Relaxed structures: P63/mmc C(0001) on Fm-3m SnF3(100)

15 cells of C(0001) on 2 of SnF3(100), with [25-70] along [001]; the film is strained by +0.0% and −3.8% in the plane and −0.2% along its normal. The learned potential PET-MAD placed the film on the substrate, for up to three pairs of terminations. DFT then relaxed up to 6 Å on each side of the interface, with the rest of the substrate held and the rest of the film rigid, and the same atoms of each slab alone.

The interface (C120F60Sn20), relaxed in r2SCAN+rVV10:
200
Lattice="6.1395 6.1395 0 -6.1395 6.1395 0 0 0 48" pbc="T T F"
F -0.054 0.199 7.281
F -0.054 6.338 7.281
F -1.433 4.386 8.937
F 1.417 4.397 8.901
F -1.433 10.525 8.937
F 1.417 10.536 8.901
Sn -3.058 8.767 8.963
Sn 3.082 8.767 8.963
Sn -0.009 5.793 9.11
Sn -0.009 11.933 9.11
F -4.74 7.168 9.572
F -1.421 7.159 9.61
F 1.4 7.168 9.572
F 4.718 7.159 9.61
F 0.011 5.295 11.032
F 0.011 11.434 11.032
F -3.071 9.187 11.106
F 3.069 9.187 11.106
Sn 0 0 13.136
F -1.668 1.667 13.136
F 1.668 1.667 13.136
Sn -3.07 3.07 13.136
Sn 3.07 3.07 13.136
F -4.472 4.472 13.136
F -1.667 4.472 13.136
F 1.667 4.472 13.136
F 4.472 4.472 13.136
Sn 0 6.14 13.136
F -1.667 7.807 13.136
F 1.667 7.807 13.136
F -3.07 3.07 15.119
F 3.07 3.07 15.119
F 0 0 15.494
F 0 6.14 15.494
Sn 0 0 17.477
F -1.402 1.402 17.477
F 1.402 1.402 17.477
Sn -3.07 3.07 17.477
Sn 3.07 3.07 17.477
F -4.737 4.737 17.477
F -1.402 4.737 17.477
F 1.402 4.737 17.477
F 4.737 4.737 17.477
Sn 0 6.14 17.477
F -1.402 7.542 17.477
F 1.402 7.542 17.477
F 0 0 19.46
F 0 6.14 19.46
F -3.07 3.07 19.835
F 3.07 3.07 19.835
Sn 0 0 21.818
F -1.667 1.667 21.818
F 1.667 1.667 21.818
Sn -3.07 3.07 21.818
Sn 3.07 3.07 21.818
F -4.472 4.472 21.818
F -1.667 4.472 21.818
F 1.667 4.472 21.818
F 4.472 4.472 21.818
Sn 0 6.14 21.818
F -1.667 7.807 21.818
F 1.667 7.807 21.818
F 2.99 9.15 23.82
F -5.07 6.366 23.861
F -3.055 9.175 23.855
F 0.6 6.508 24.096
F -1.292 4.644 24.74
F -0.824 10.991 25.136
F -0.819 1.606 25.342
Sn -5.695 6.24 25.719
F -1.509 7.314 25.7
F 1.317 4.443 25.814
Sn -0.078 5.888 25.843
Sn -2.525 3.323 25.946
F -4.156 4.928 25.948
Sn -2.823 9.242 26.001
F -4.308 7.704 26.113
F 1.01 7.025 26.93
F -1.117 4.907 27.202
F 6.083 6.12 27.549
C 2.649 3.972 30.134
C 0.603 5.2 30.132
C 1.982 5.201 30.126
C -1.445 6.427 30.143
C -0.066 6.428 30.13
C 2.649 6.43 30.141
C -2.113 7.655 30.14
C 0.601 7.657 30.141
C 1.979 7.656 30.146
C -1.445 8.884 30.148
C -1.444 1.517 30.2
C -0.066 1.517 30.227
C -2.112 2.745 30.177
C 0.602 2.744 30.18
C 1.98 2.745 30.154
C -1.443 3.973 30.173
C -0.065 3.973 30.158
C -3.493 5.199 30.187
C -2.115 5.199 30.164
C 4.697 5.203 30.2
C -5.537 6.429 30.249
C -4.16 6.429 30.205
C 4.027 6.429 30.181
C -3.492 7.657 30.164
C -0.067 8.884 30.161
C 2.648 8.884 30.165
C -2.11 10.114 30.159
C 0.599 10.113 30.204
C 1.977 10.111 30.185
C -0.066 11.341 30.242
C -1.359 1.538 33.514
C 1.356 1.538 33.514
C -0.691 2.767 33.51
C 0.688 2.767 33.507
C -2.738 3.995 33.508
C -1.36 3.994 33.505
C 1.356 3.996 33.498
C 2.734 3.995 33.499
C -4.783 5.222 33.519
C -3.405 5.224 33.511
C -0.691 5.223 33.497
C 0.687 5.223 33.495
C 3.403 5.223 33.504
C 4.78 5.223 33.514
C -5.453 6.45 33.522
C 1.355 6.45 33.495
C 2.732 6.45 33.502
C -2.736 6.451 33.504
C -1.359 6.45 33.496
C 5.449 6.45 33.52
C -3.405 7.679 33.505
C -0.689 7.677 33.496
C 0.688 7.678 33.498
C 3.402 7.676 33.507
C -2.735 8.907 33.5
C -1.357 8.905 33.501
C 1.356 8.907 33.506
C 2.735 8.905 33.508
C -0.692 10.135 33.51
C 0.686 10.134 33.513
C -1.483 1.54 36.81
C -0.11 1.54 36.81
C -2.156 2.768 36.81
C 0.563 2.768 36.81
C 1.937 2.768 36.81
C -1.483 3.995 36.81
C -0.11 3.996 36.81
C 2.61 3.995 36.81
C 3.984 3.996 36.81
C -3.53 5.223 36.81
C -2.156 5.223 36.81
C 0.563 5.223 36.81
C 1.937 5.223 36.81
C 4.656 5.223 36.81
C -5.576 6.451 36.81
C -4.203 6.451 36.81
C -1.483 6.451 36.81
C -0.109 6.451 36.81
C 2.61 6.451 36.81
C 3.984 6.451 36.81
C -3.53 7.679 36.81
C -2.156 7.679 36.81
C 0.563 7.679 36.81
C 1.937 7.679 36.81
C -1.483 8.907 36.81
C -0.109 8.907 36.81
C 2.61 8.907 36.81
C 0.563 10.135 36.81
C 1.937 10.135 36.81
C -0.109 11.363 36.81
C 1.167 1.52 40.37
C -0.879 2.748 40.37
C 0.495 2.748 40.371
C -2.926 3.976 40.37
C -1.552 3.976 40.371
C 1.167 3.976 40.37
C 2.541 3.976 40.371
C -4.972 5.204 40.37
C -3.598 5.204 40.371
C -0.879 5.204 40.37
C 0.495 5.204 40.371
C 3.214 5.204 40.37
C 4.588 5.204 40.371
C -5.645 6.432 40.371
C -2.926 6.432 40.37
C -1.552 6.432 40.371
C 1.167 6.432 40.37
C 2.541 6.432 40.371
C 5.26 6.432 40.37
C -3.598 7.66 40.371
C -0.879 7.66 40.37
C 0.495 7.66 40.371
C 3.214 7.66 40.37
C 4.588 7.66 40.371
C -2.926 8.887 40.37
C -1.552 8.887 40.371
C 1.167 8.887 40.37
C 2.541 8.887 40.371
C -0.879 10.115 40.37
C 0.495 10.115 40.371

The strained slab of P63/mmc C(0001) alone (C120), relaxed in r2SCAN+rVV10:
120
Lattice="6.1395 6.1395 0 -6.1395 6.1395 0 0 0 24" pbc="T T F"
C -1.49 1.566 7.057
C -0.11 1.565 7.058
C -2.155 2.793 7.058
C 0.561 2.792 7.059
C 1.94 2.791 7.057
C -1.485 4.02 7.058
C -0.105 4.019 7.058
C 2.607 4.019 7.057
C 3.985 4.023 7.058
C -3.531 5.249 7.058
C 0.56 5.246 7.058
C 1.939 5.247 7.058
C -2.152 5.25 7.058
C 4.651 5.251 7.057
C -5.581 6.479 7.06
C -4.201 6.478 7.057
C -1.485 6.479 7.059
C -0.105 6.475 7.058
C 2.605 6.476 7.059
C 3.983 6.478 7.058
C -3.532 7.704 7.056
C -2.154 7.706 7.058
C 0.558 7.706 7.057
C 1.937 7.704 7.059
C -1.487 8.935 7.059
C -0.108 8.934 7.058
C 2.606 8.933 7.06
C 0.558 10.164 7.059
C 1.939 10.162 7.058
C -0.11 11.393 7.058
C -1.338 1.563 10.39
C 1.379 1.561 10.392
C -0.669 2.791 10.391
C 0.707 2.788 10.39
C -2.716 4.016 10.391
C -1.339 4.019 10.39
C 1.378 4.014 10.391
C 2.755 4.019 10.391
C -4.761 5.245 10.391
C -3.384 5.245 10.39
C -0.668 5.246 10.391
C 0.709 5.243 10.391
C 3.425 5.246 10.39
C 4.801 5.246 10.391
C -5.433 6.473 10.39
C -2.716 6.473 10.391
C -1.339 6.474 10.391
C 1.377 6.472 10.39
C 2.753 6.473 10.391
C 5.47 6.474 10.391
C -3.384 7.702 10.391
C -0.668 7.702 10.39
C 0.709 7.7 10.392
C 3.424 7.7 10.39
C -2.715 8.931 10.391
C -1.338 8.929 10.391
C 1.377 8.929 10.39
C 2.754 8.928 10.39
C -0.669 10.157 10.39
C 0.708 10.157 10.391
C -1.369 1.586 13.728
C 0.004 1.586 13.728
C -2.042 2.814 13.728
C 0.677 2.814 13.728
C 2.051 2.814 13.728
C -1.369 4.042 13.728
C 0.004 4.042 13.728
C 2.724 4.042 13.728
C -3.416 5.27 13.728
C -2.042 5.27 13.728
C 0.677 5.27 13.728
C 2.051 5.27 13.728
C 4.77 5.27 13.728
C -5.463 6.498 13.728
C -4.089 6.498 13.728
C -1.369 6.498 13.728
C 0.004 6.498 13.728
C 2.723 6.498 13.728
C 4.097 6.498 13.728
C -3.416 7.726 13.728
C -2.042 7.726 13.728
C 0.677 7.726 13.728
C 2.051 7.726 13.728
C -1.369 8.954 13.728
C 0.004 8.954 13.728
C 2.724 8.954 13.728
C -2.042 10.182 13.728
C 0.677 10.181 13.728
C 2.051 10.182 13.728
C 0.004 11.409 13.728
C -1.438 1.567 17.289
C 1.281 1.567 17.288
C -0.766 2.794 17.288
C 0.608 2.794 17.289
C -2.812 4.022 17.288
C -1.438 4.022 17.289
C 1.281 4.022 17.288
C 2.655 4.022 17.289
C -4.859 5.25 17.288
C -3.485 5.25 17.289
C -0.766 5.25 17.288
C 0.608 5.25 17.289
C 3.327 5.25 17.288
C 4.701 5.25 17.289
C -5.531 6.478 17.289
C -2.812 6.478 17.288
C -1.438 6.478 17.289
C 1.281 6.478 17.288
C 2.655 6.478 17.289
C 5.374 6.478 17.288
C -3.485 7.706 17.289
C -0.766 7.706 17.288
C 0.608 7.706 17.289
C 3.327 7.706 17.288
C -2.812 8.934 17.288
C -1.438 8.934 17.289
C 1.281 8.934 17.288
C 2.655 8.934 17.289
C -0.766 10.162 17.288
C 0.608 10.162 17.289
